Relaxed point defects in Ca4Zr3O10 (Pbca)

Each is one defect in a periodic cell, named by the atoms that it adds and removes. Nearby atoms may have rearranged, and its site needn't be the most stable one. Unless it was free, the lattice is the bulk crystal's, which may come from another functional.

Zr in place of one O atom (Ca64O159Zr49, charge +6), loosely relaxed in r2SCAN:
272
Lattice="0 11.5823 0 -11.2293 5.7911 0 0 0 27.8279" pbc="T T T"
Zr -2.807 2.896 0.018
Zr -11.227 5.792 0.015
Zr -5.614 5.79 0.006
Zr -8.421 8.686 0.005
Zr -2.807 8.683 0.009
Zr -11.228 11.581 0.015
Zr -5.614 11.581 0.012
Zr -8.423 14.481 0.012
O -7.302 4.63 0.447
O -6.731 7.524 0.437
O -1.115 7.524 0.446
O -7.303 10.415 0.445
O -1.687 10.417 0.444
O -6.733 13.315 0.445
O -1.118 1.73 0.452
O -1.684 4.623 0.455
O -3.412 2.663 2
Ca -5.681 3.197 1.96
Ca -0.067 3.194 1.963
O -10.615 5.559 1.993
O -5.013 5.56 1.993
Ca -8.345 6.092 1.964
Ca -2.74 6.087 1.964
O -9.024 8.45 1.989
O -3.414 8.448 1.991
Ca -5.681 8.987 1.957
Ca -0.065 8.987 1.96
O -10.618 11.344 1.994
O -5.008 11.348 1.994
Ca -8.351 11.885 1.958
Ca -2.739 11.881 1.96
O -9.023 14.248 1.993
O -1.09 1.786 3.566
O -7.324 4.683 3.569
O -1.709 4.678 3.564
O -6.704 7.577 3.56
O -1.094 7.573 3.56
O -7.324 10.473 3.557
O -1.704 10.466 3.56
O -6.707 13.371 3.566
Zr -2.809 2.897 3.989
Zr -11.219 5.795 3.981
Zr -5.608 5.794 3.987
Zr -8.422 8.69 3.978
Zr -2.811 8.687 3.979
Zr -11.223 11.58 3.983
Zr -5.608 11.587 3.984
Zr -8.427 14.484 3.985
O -4.476 9.903 4.446
O -9.555 12.799 4.446
O -4.475 4.114 4.459
O -9.546 7.006 4.455
O -3.937 7.003 4.454
O -10.091 9.899 4.453
O -3.938 12.798 4.454
O -10.092 15.695 4.451
Ca -0.03 2.569 5.738
Ca -2.765 5.47 5.744
Ca -5.642 8.369 5.727
Ca -0.043 8.363 5.724
Ca -8.379 11.266 5.725
Ca -2.764 11.259 5.731
Ca -5.658 14.162 5.735
Ca -8.38 5.475 5.751
O -2.218 3.186 5.978
O -6.193 6.087 5.979
O -0.576 6.076 5.97
O -7.825 8.987 5.962
O -2.236 8.969 5.971
O -6.191 11.872 5.973
O -0.575 11.871 5.965
O -7.845 14.773 5.974
O -5.088 3.135 7.899
O -3.341 6.01 7.923
O -8.961 6.062 7.938
O -10.623 8.876 7.907
O -5.088 8.884 7.915
O -8.965 11.784 7.892
O -3.372 11.797 7.888
O -10.668 14.701 7.866
Ca -2.859 2.542 7.982
Ca -5.573 5.456 7.997
Ca -2.839 8.329 7.986
Ca -8.377 8.353 7.975
Ca -11.203 11.209 7.979
Ca -5.595 11.219 7.988
Ca -8.445 14.122 7.985
Ca -11.187 17.013 7.968
O -1.064 1.063 9.479
O -1.699 3.968 9.472
O -6.684 6.87 9.542
O -1.062 6.864 9.508
O -1.719 9.779 9.493
O -6.707 12.671 9.51
O -7.359 3.985 9.552
O -7.339 9.76 9.58
Zr -2.787 5.736 9.839
Zr -11.209 8.616 9.789
Zr -8.444 11.539 9.815
Zr -2.825 11.529 9.801
Zr -11.22 14.433 9.78
Zr -5.626 14.437 9.815
Zr -8.43 5.767 9.851
Zr -5.574 8.625 9.852
O -4.473 4.567 10.34
O -10.106 10.344 10.349
O -4.483 10.361 10.342
O -3.954 13.249 10.301
O -9.55 13.258 10.31
O -10.083 16.141 10.291
O -3.905 7.459 10.387
O -9.57 7.453 10.531
Ca -0.009 0.154 11.677
Ca -3 3.174 11.723
Ca -8.391 9.085 11.743
Ca -11.159 11.936 11.742
Ca -5.614 11.858 11.732
Ca -8.429 14.695 11.731
Ca -5.543 6.053 11.792
Ca -2.813 8.977 11.834
O -0.713 2.547 11.867
O -2.162 5.434 11.936
O -6.2 8.42 11.921
O -0.553 8.474 11.855
O -7.863 11.401 11.911
O -2.243 11.375 11.9
O -6.134 14.233 11.937
O -7.829 5.529 11.96
O -10.165 10.526 13.377
O -10.181 16.355 13.438
O -4.542 4.712 13.503
O -3.883 7.582 13.508
O -4.545 10.528 13.455
O -9.455 13.429 13.498
Zr -0.161 3.163 13.604
O -3.783 13.451 13.569
Zr -5.582 8.719 13.823
Zr -2.896 11.608 13.799
Zr -11.192 14.488 13.783
Zr -5.582 2.897 13.908
Zr -8.324 5.643 13.875
Zr -2.808 5.822 13.852
Zr -8.387 11.638 13.889
O -1.129 7.016 14.246
O -1.788 9.813 14.209
O -7.205 9.98 14.309
O -7.295 4.085 14.434
O -6.836 7.014 14.383
O -6.737 12.815 14.422
O -1.577 4.156 14.544
O -9.64 8.092 14.467
O -0.909 1.297 14.588
Ca -2.765 2.61 15.915
O -5.004 3.188 15.907
Ca -5.564 5.556 15.883
O -9.269 5.695 15.893
Ca -0.127 5.817 15.878
O -3.307 6.042 15.913
Ca -2.84 8.336 15.861
Ca -7.817 8.553 15.934
O -5.14 8.893 15.908
Ca -0.772 10.727 15.884
Ca -5.649 11.316 15.911
O -9.051 11.748 15.919
O -3.199 11.733 15.896
Ca -8.43 14.18 15.909
O -10.789 14.6 15.892
Zr -10.536 7.15 15.957
O -0.923 1.237 17.359
O -1.609 4.08 17.401
O -7.335 4.093 17.469
O -6.765 6.995 17.46
O -6.721 12.792 17.471
O -1.081 6.97 17.592
O -9.588 7.848 17.626
O -1.785 9.802 17.575
O -7.233 9.944 17.588
Zr -5.602 2.945 17.911
Zr -8.352 5.743 17.949
Zr -2.786 5.837 17.986
Zr -5.548 8.74 18.022
Zr -2.873 11.635 18.014
Zr -8.392 11.655 17.96
Zr -11.205 14.508 18.021
O -3.828 13.423 18.247
Zr -0.154 3.11 18.316
O -4.508 4.694 18.333
O -4.528 10.526 18.331
O -9.487 13.401 18.319
O -10.156 16.31 18.345
O -3.879 7.563 18.358
O -10.117 10.439 18.515
Ca -5.636 6.136 19.843
Ca -2.744 9.033 19.845
Ca -8.312 9.137 19.843
Ca -0.094 0.175 19.91
Ca -3.014 3.289 19.938
O -2.185 5.481 19.902
O -7.939 5.655 19.87
O -6.141 8.456 19.92
O -7.882 11.437 19.925
O -2.299 11.373 19.916
Ca -11.225 12.028 19.906
Ca -5.671 11.967 19.864
O -6.084 14.309 19.888
Ca -8.357 14.796 19.858
O -0.509 8.537 19.96
O -0.69 2.526 20.051
O -5.013 5.462 21.836
O -9.003 8.411 21.81
O -3.373 8.38 21.85
O -3.444 2.559 21.909
O -10.656 11.281 21.88
O -5.051 11.288 21.86
O -8.977 14.177 21.859
O -10.635 17.05 21.886
Ca -5.611 3.195 22.132
Ca -8.471 6.122 22.103
Ca -2.83 6.101 22.094
Ca -5.554 8.996 22.104
Ca -8.469 11.895 22.124
Ca -2.865 11.888 22.122
Ca -11.189 8.995 22.158
Ca -11.164 14.774 22.154
O -7.288 4.562 23.35
O -6.76 7.445 23.337
O -1.153 1.654 23.383
O -1.679 4.548 23.378
O -1.145 7.443 23.375
O -7.285 10.346 23.365
O -1.666 10.344 23.369
O -6.762 13.238 23.4
Zr -5.618 5.776 23.849
Zr -8.406 8.677 23.848
Zr -2.815 2.876 23.881
Zr -0.014 5.775 23.875
Zr -2.8 8.67 23.857
Zr -5.622 11.563 23.868
Zr -0.014 11.568 23.876
Zr -8.412 14.47 23.877
O -9.516 6.893 24.246
O -4.538 3.986 24.278
O -3.901 6.88 24.251
O -10.139 9.773 24.263
O -4.529 9.769 24.257
O -9.525 12.685 24.271
O -3.903 12.663 24.292
O -10.139 15.569 24.284
O -6.217 6.023 25.826
O -0.613 6.015 25.848
O -7.818 8.908 25.825
O -2.205 8.912 25.836
O -6.226 11.8 25.845
O -0.605 11.813 25.846
O -7.809 14.72 25.843
O -2.204 3.124 25.85
Ca -8.491 5.499 25.896
Ca -2.884 5.487 25.896
Ca -11.16 8.386 25.905
Ca -5.544 8.383 25.901
Ca -8.494 11.278 25.901
Ca -2.876 11.276 25.913
Ca -11.164 14.171 25.912
Ca -5.547 14.166 25.909
O -4.487 4.072 27.385
O -9.553 6.973 27.373
O -3.935 6.968 27.375
O -10.096 9.867 27.375
O -4.485 9.863 27.38
O -9.551 12.762 27.38
O -3.935 12.759 27.39
O -10.101 15.656 27.384

Zr in place of one O atom (Ca64O159Zr49, charge -2), loosely relaxed in r2SCAN:
272
Lattice="0 11.5823 0 -11.2293 5.7911 0 0 0 27.8279" pbc="T T T"
Zr -2.807 8.683 0.022
Zr -11.226 17.344 0
Zr -2.807 2.909 0.05
Zr -0.07 5.807 0.071
Zr -5.494 11.559 0.091
Zr -8.473 14.564 0.105
O -6.728 7.527 0.281
O -1.806 4.69 0.449
O -6.76 13.276 0.356
O -1.09 1.721 0.452
O -7.317 4.631 0.495
O -1.147 7.546 0.519
O -1.66 10.368 0.53
O -7.238 10.471 0.47
Ca -5.672 3.216 1.926
Ca -8.351 6.213 1.895
Ca -11.186 8.963 1.934
Ca -5.791 8.968 1.871
Ca -8.373 11.866 1.929
O -10.611 5.555 2.007
O -5.047 5.579 2.013
Ca -2.777 6.113 2.01
O -3.465 8.447 2.032
O -8.918 8.515 1.982
Ca -0.121 9.001 2.028
Ca -2.694 11.914 1.967
O -9.051 14.255 2.046
O -3.414 2.689 2.053
O -4.95 11.331 2.074
O -10.65 11.365 2.063
O -1.093 1.783 3.575
O -7.358 4.704 3.577
O -1.745 4.709 3.624
O -6.694 7.589 3.574
O -1.122 7.582 3.613
O -7.33 10.502 3.597
O -1.704 10.462 3.589
O -6.695 13.388 3.558
Zr -2.8 2.908 4.032
Zr -11.217 5.797 4.014
Zr -5.639 5.793 4.02
Zr -0.012 5.795 4.037
Zr -8.424 8.71 3.978
Zr -2.851 8.699 4.025
Zr -5.612 11.592 4.042
Zr -8.413 14.484 4.041
O -9.55 7.012 4.445
O -4.491 4.115 4.488
O -3.953 7.001 4.498
O -10.109 9.893 4.477
O -9.558 12.804 4.506
O -3.939 12.809 4.521
O -10.104 15.686 4.494
O -4.481 9.925 4.558
Ca -0.018 2.575 5.816
Ca -8.407 5.488 5.806
Ca -2.782 5.476 5.819
Ca -5.666 8.362 5.816
Ca -0.05 8.368 5.815
Ca -8.404 11.248 5.818
Ca -2.764 11.264 5.819
Ca -5.633 14.166 5.82
O -2.22 3.177 6.014
O -6.209 6.071 6.002
O -0.58 6.073 6.024
O -7.858 8.961 5.996
O -2.243 8.965 6.008
O -6.218 11.888 6.01
O -0.555 11.863 5.997
O -7.835 14.776 6.004
O -5.047 3.156 7.937
O -3.391 6.049 7.936
O -8.994 6.051 7.933
O -10.66 8.943 7.934
O -5.063 8.939 7.935
O -8.993 11.835 7.936
O -3.381 11.839 7.931
O -10.662 14.735 7.931
Ca -2.837 2.561 8.082
Ca -5.6 5.453 8.077
Ca -8.449 8.353 8.076
Ca -2.848 8.352 8.078
Ca -11.205 11.245 8.088
Ca -5.593 11.244 8.073
Ca -8.453 14.138 8.073
Ca -11.202 17.036 8.081
O -1.119 1.169 9.462
O -7.316 4.061 9.465
O -1.697 4.065 9.468
O -6.732 6.956 9.472
O -1.122 6.96 9.468
O -7.315 9.853 9.474
O -1.699 9.855 9.464
O -6.73 12.748 9.467
Zr -0.003 2.88 9.895
Zr -8.428 5.777 9.896
Zr -2.817 5.777 9.894
Zr -5.621 8.671 9.898
Zr -0.005 8.671 9.891
Zr -8.426 11.568 9.898
Zr -2.813 11.568 9.894
Zr -5.62 14.464 9.897
O -4.521 10.441 10.348
O -9.525 13.338 10.348
O -10.138 16.234 10.349
O -4.523 4.649 10.354
O -9.525 7.546 10.352
O -3.911 7.548 10.354
O -10.135 10.441 10.353
O -3.911 13.337 10.351
O -0.613 2.649 11.908
Ca -2.882 3.192 11.923
O -7.821 5.54 11.913
O -2.208 5.544 11.91
Ca -11.169 6.088 11.925
Ca -5.554 6.088 11.924
O -6.231 8.438 11.913
O -0.61 8.44 11.908
Ca -8.496 8.986 11.925
Ca -2.879 8.984 11.925
O -7.821 11.336 11.915
O -2.209 11.336 11.908
Ca -11.168 11.879 11.922
Ca -5.554 11.88 11.92
O -6.23 14.23 11.913
Ca -8.497 14.774 11.922
O -4.508 4.616 13.445
O -9.547 7.512 13.443
O -3.931 7.516 13.445
O -10.122 10.411 13.446
O -4.507 10.407 13.439
O -9.547 13.303 13.442
O -3.934 13.305 13.444
O -10.121 16.201 13.445
Zr -0.007 2.888 13.9
Zr -8.429 5.783 13.906
Zr -2.816 5.782 13.899
Zr -5.624 8.68 13.905
Zr -0.006 8.677 13.901
Zr -8.43 11.575 13.908
Zr -2.819 11.575 13.902
Zr -5.625 14.47 13.906
O -1.12 1.149 14.34
O -1.706 4.043 14.347
O -1.119 6.94 14.345
O -7.322 9.835 14.349
O -1.706 9.835 14.336
O -7.32 4.045 14.358
O -6.733 6.941 14.352
O -6.734 12.732 14.356
Ca -2.751 2.583 15.889
O -5.025 3.122 15.892
Ca -5.695 5.475 15.895
Ca -0.069 5.48 15.889
O -9.031 6.024 15.89
O -3.431 6.029 15.877
Ca -8.362 8.375 15.899
Ca -2.757 8.379 15.879
O -10.63 8.917 15.881
O -5.025 8.925 15.889
Ca -5.697 11.275 15.902
Ca -0.072 11.273 15.88
O -9.029 11.817 15.891
O -3.425 11.813 15.883
Ca -8.364 14.163 15.905
O -10.631 14.711 15.882
O -1.114 1.14 17.424
O -1.718 4.032 17.447
O -1.112 6.927 17.437
O -1.719 9.821 17.422
O -7.334 4.024 17.469
O -6.724 6.919 17.458
O -7.327 9.825 17.456
O -6.727 12.716 17.468
Zr -0.011 2.895 17.905
Zr -8.432 5.79 17.923
Zr -2.825 5.803 17.897
Zr -5.627 8.691 17.92
Zr -0.019 8.698 17.906
Zr -8.435 11.583 17.934
Zr -2.807 11.584 17.912
Zr -5.623 14.476 17.923
O -4.524 4.624 18.307
O -9.537 7.517 18.323
O -3.922 7.525 18.315
O -10.14 10.413 18.306
O -4.512 10.41 18.341
O -9.543 13.314 18.323
O -3.922 13.304 18.326
O -10.138 16.204 18.316
Ca 0.001 0.325 19.741
Ca -2.782 3.233 19.719
Ca -5.673 6.095 19.729
Ca -0.059 6.122 19.694
Ca -5.667 11.901 19.75
Ca -8.406 9.003 19.766
Ca -2.811 9.019 19.751
O -2.206 11.306 19.847
Ca -8.401 14.784 19.767
O -0.572 2.616 19.86
O -7.898 5.532 19.892
O -2.279 5.539 19.853
O -6.188 8.406 19.874
O -0.586 8.43 19.862
O -7.889 11.319 19.892
O -6.176 14.226 19.893
O -10.753 11.291 21.736
O -3.358 2.631 21.782
O -10.638 5.487 21.814
O -5.083 5.492 21.803
O -8.989 8.427 21.841
O -3.393 8.378 21.818
O -4.944 11.305 21.772
O -9.009 14.104 21.833
Ca -5.571 3.178 22.047
Ca -2.878 6.104 21.977
Ca -11.179 8.977 21.994
Ca -5.635 8.951 22.029
Ca -2.779 11.921 21.974
Ca -11.221 14.795 21.989
Ca -8.439 6.175 22.068
Ca -8.543 11.732 22.104
O -7.137 10.336 23.195
O -1.786 4.6 23.3
O -1.674 10.365 23.299
O -1.085 1.679 23.358
O -7.31 4.54 23.381
O -6.712 7.451 23.442
O -1.087 7.589 23.421
O -6.716 13.248 23.51
Zr -0.084 5.731 23.712
Zr -5.55 11.524 23.728
Zr -2.784 2.875 23.771
Zr -5.615 5.79 23.796
Zr -2.788 8.676 23.789
Zr -8.463 14.435 23.768
Zr -11.219 17.345 23.798
Zr -8.502 8.761 23.934
O -3.78 12.652 24.088
O -4.519 3.975 24.19
O -9.496 6.82 24.24
O -3.874 6.865 24.234
O -10.14 15.542 24.239
O -4.49 9.78 24.254
O -9.408 12.599 24.385
Zr -9.787 10.591 25.65
O -7.575 9.353 25.735
O -2.349 3.075 25.849
Ca -8.484 5.428 25.812
Ca -2.824 5.475 25.831
O -6.189 5.906 25.823
O -0.55 6.062 25.83
Ca -5.548 8.391 25.822
O -2.255 8.91 25.849
Ca -2.989 11.278 25.813
O -0.66 11.666 25.822
O -5.672 11.883 25.845
Ca -11.214 14.159 25.8
Ca -5.472 14.284 25.807
Ca -0.069 2.368 25.925
O -7.837 14.614 25.871
Ca -7.806 12.273 26.051
O -9.528 6.896 27.368
O -3.885 6.904 27.396
O -4.516 9.79 27.44
O -10.129 15.611 27.354
O -4.562 3.986 27.475
O -9.522 12.719 27.517
Zr -8.494 8.817 27.578
O -10.403 9.701 27.629
O -3.749 12.653 27.607
Zr -5.607 5.825 27.819

Zr in place of one O atom (Ca64O159Zr49, charge +3, atomic moments summing to 0.7 μB), loosely relaxed in r2SCAN:
272
Lattice="0 11.5823 0 -11.2293 5.7911 0 0 0 27.8279" pbc="T T T"
O -1.676 4.623 0.432
O -6.732 7.523 0.429
O -7.296 10.422 0.416
O -1.133 1.719 0.473
O -7.276 4.619 0.465
O -1.124 7.515 0.461
O -1.658 10.409 0.501
O -6.745 13.311 0.459
Ca -5.694 3.229 1.931
Ca -0.045 3.209 1.905
Ca -8.337 6.116 1.92
Ca -2.741 6.116 1.896
Ca -5.644 9.003 1.884
Ca -0.062 9.002 1.916
Ca -8.363 11.911 1.895
Ca -2.742 11.908 1.948
O -3.421 2.697 1.95
O -10.629 5.586 2.038
O -5.005 5.59 1.999
O -9.01 8.454 1.967
O -3.352 8.495 2.042
O -10.629 11.373 1.955
O -5.002 11.355 1.97
O -9.031 14.285 1.995
O -1.703 4.701 3.545
O -6.652 7.629 3.537
O -7.326 10.508 3.492
O -1.1 1.811 3.608
O -7.335 4.728 3.591
O -1.053 7.632 3.614
O -6.731 13.401 3.555
O -1.714 10.566 3.676
Zr -2.861 2.968 3.924
Zr -11.21 11.601 3.923
Zr -5.655 11.615 3.941
Zr -11.169 5.842 3.971
Zr -5.601 5.843 3.998
Zr -8.381 8.72 3.953
Zr -2.782 8.728 4.019
Zr -8.425 14.515 3.982
O -10.045 9.945 4.334
O -3.999 12.87 4.317
O -4.496 4.149 4.447
O -9.526 7.034 4.442
O -9.551 12.815 4.436
O -3.905 7.058 4.528
O -4.425 9.976 4.477
O -10.125 15.726 4.534
Ca -0.121 2.808 5.57
Ca -2.891 11.474 5.604
Ca -5.6 8.416 5.732
Ca -11.173 14.008 5.739
Ca -8.36 5.469 5.758
Ca -2.767 5.451 5.827
Ca -8.366 11.313 5.782
Ca -5.662 14.19 5.793
O -2.33 3.125 5.947
O -7.779 9.057 5.902
O -0.519 5.94 5.962
O -6.182 6.115 5.982
O -6.118 11.872 5.964
O -7.883 14.743 5.986
O -2.163 9.039 6.082
O -0.461 0.493 6.204
Ca -1.109 10.367 7.527
O -5.046 3.135 7.92
O -3.366 6.016 7.949
O -8.817 6.167 7.888
O -3.232 11.636 7.885
O -8.946 11.81 7.928
O -10.771 14.574 7.931
Ca -7.977 8.409 7.999
O -5.249 8.863 7.953
Ca -2.85 2.539 8.064
Ca -5.589 5.468 8.083
Zr -10.7 6.82 8.059
Ca -3.047 8.235 8.139
Ca -5.532 11.236 8.068
Ca -11.182 11.408 8.127
Ca -8.485 14.142 8.082
O -1.118 1.163 9.309
O -1.63 4.09 9.321
O -7.292 4.078 9.403
O -6.709 12.739 9.448
O -1.111 6.928 9.594
O -6.718 6.951 9.567
O -1.785 9.74 9.57
O -7.311 9.839 9.605
Zr -2.786 5.745 9.947
Zr -8.372 11.589 9.918
Zr -5.618 14.463 9.89
Zr -8.367 5.737 9.999
Zr -5.609 8.676 10.032
Zr -2.822 11.564 9.981
Zr -11.217 14.474 9.978
Zr -0.073 3.045 10.123
O -9.691 7.418 10.215
O -3.896 7.533 10.347
O -10.145 10.452 10.321
O -4.529 10.466 10.345
O -3.867 13.334 10.288
O -4.496 4.618 10.377
O -9.521 13.306 10.363
O -10.028 16.123 10.456
O -0.71 2.549 11.947
O -7.796 5.546 11.939
O -2.181 5.466 11.929
O -7.84 11.34 11.934
O -2.176 11.325 11.917
O -6.198 14.227 11.907
Ca -2.982 3.17 12.029
Ca -11.119 6.029 11.983
Ca -5.522 6.051 11.995
O -6.222 8.413 11.969
O -0.585 8.439 11.964
Ca -8.456 8.979 11.979
Ca -2.834 8.95 11.984
Ca -11.152 11.917 11.985
Ca -5.576 11.867 12.014
Ca -8.499 14.735 12.003
O -9.571 7.463 13.39
O -3.935 7.457 13.446
O -10.101 10.341 13.405
O -4.47 10.359 13.445
O -4.473 4.563 13.472
O -3.97 13.239 13.457
O -9.564 13.26 13.479
O -10.09 16.167 13.501
Zr -2.793 5.759 13.949
Zr -8.442 11.543 13.947
Zr -5.637 14.451 13.947
Zr -8.424 5.779 13.968
Zr -11.227 8.648 13.969
Zr -5.59 8.656 13.969
Zr -2.808 11.552 13.953
Zr -11.222 14.46 13.973
O -7.315 9.802 14.35
O -1.11 1.12 14.388
O -7.331 4.018 14.356
O -1.693 4.01 14.384
O -6.719 6.919 14.391
O -1.102 6.912 14.369
O -1.707 9.807 14.37
O -6.735 12.699 14.351
Ca -2.751 2.584 15.95
O -5.026 3.116 15.912
O -9.031 6.045 15.92
O -3.401 6.016 15.915
O -10.612 8.907 15.909
O -4.999 8.921 15.928
Ca -5.689 11.281 15.939
O -9.034 11.794 15.919
O -3.411 11.803 15.915
Ca -8.358 14.158 15.942
O -10.624 14.707 15.938
Ca -5.672 5.482 15.951
Ca -0.08 5.48 15.955
Ca -8.33 8.388 15.956
Ca -2.728 8.372 15.953
Ca -0.068 11.273 15.951
O -1.107 1.148 17.49
O -7.321 4.044 17.479
O -1.695 4.042 17.484
O -6.72 6.943 17.49
O -1.108 6.94 17.491
O -7.306 9.838 17.488
O -1.7 9.833 17.491
O -6.729 12.732 17.478
Zr -5.62 2.907 17.944
Zr -2.807 11.593 17.949
Zr -8.42 5.806 17.952
Zr -2.808 5.801 17.95
Zr -11.227 8.695 17.952
Zr -5.608 8.702 17.959
Zr -8.425 11.593 17.951
Zr -11.228 14.492 17.961
O -4.511 4.629 18.343
O -3.917 13.316 18.342
O -9.529 7.524 18.365
O -3.913 7.522 18.361
O -10.121 10.415 18.356
O -4.502 10.419 18.37
O -9.532 13.311 18.364
O -10.118 16.211 18.364
Ca -2.776 3.225 19.743
Ca -5.644 6.126 19.748
Ca -0.035 6.124 19.746
Ca -5.647 11.92 19.749
Ca -8.387 14.815 19.748
Ca -0.031 0.338 19.752
Ca -8.386 9.022 19.751
Ca -2.774 9.026 19.753
O -0.562 2.641 19.906
O -7.854 5.535 19.908
O -2.248 5.529 19.908
O -6.173 8.43 19.914
O -0.565 8.429 19.917
O -7.858 11.326 19.908
O -2.243 11.332 19.909
O -6.175 14.223 19.906
O -3.368 2.646 21.834
O -10.664 5.541 21.847
O -5.045 5.547 21.842
O -8.99 8.432 21.837
O -10.659 11.343 21.837
O -5.047 11.333 21.839
O -8.98 14.239 21.844
O -3.367 8.445 21.851
Ca -5.578 3.243 22.008
Ca -8.45 6.133 22.009
Ca -2.835 6.139 22.006
Ca -11.196 9.037 22.007
Ca -5.578 9.033 22.011
Ca -8.451 11.933 22.007
Ca -2.838 11.927 22.011
Ca -11.192 14.82 22.012
O -1.107 1.742 23.39
O -7.306 4.641 23.397
O -1.687 4.637 23.374
O -6.727 7.53 23.382
O -1.11 7.538 23.39
O -7.306 10.427 23.38
O -1.697 10.433 23.406
O -6.724 13.328 23.391
Zr -2.802 2.928 23.797
Zr -11.226 5.819 23.805
Zr -5.61 5.823 23.806
Zr -8.419 8.716 23.798
Zr -2.805 8.713 23.812
Zr -11.225 11.614 23.799
Zr -5.613 11.612 23.802
Zr -8.418 14.508 23.809
O -3.907 12.743 24.247
O -4.506 4.055 24.254
O -9.527 6.952 24.267
O -3.906 6.953 24.273
O -10.124 9.848 24.252
O -4.507 9.849 24.271
O -9.521 12.743 24.261
O -10.124 15.639 24.267
O -2.191 3.151 25.815
Ca -8.475 5.52 25.815
Ca -2.877 5.508 25.825
O -6.199 6.05 25.832
O -0.607 6.058 25.816
Ca -11.152 8.406 25.799
Ca -5.55 8.41 25.827
O -7.822 8.934 25.816
O -2.198 8.952 25.845
Ca -8.478 11.299 25.816
Ca -2.877 11.304 25.794
O -6.21 11.84 25.822
O -0.601 11.837 25.842
Ca -11.154 14.201 25.816
Ca -5.547 14.201 25.806
O -7.822 14.743 25.834
O -4.498 4.065 27.362
O -9.525 6.941 27.394
O -3.891 6.954 27.426
O -10.127 9.842 27.373
O -4.507 9.837 27.407
O -9.523 12.748 27.379
O -3.911 12.747 27.355
O -10.13 15.641 27.409
Zr -0.005 0.019 27.798
Zr -2.802 2.905 27.781
Zr -5.605 5.804 27.807
Zr -0.004 5.801 27.778
Zr -8.414 8.702 27.796
Zr -2.788 8.712 27.811
Zr -5.611 11.604 27.798
Zr -8.418 14.496 27.804
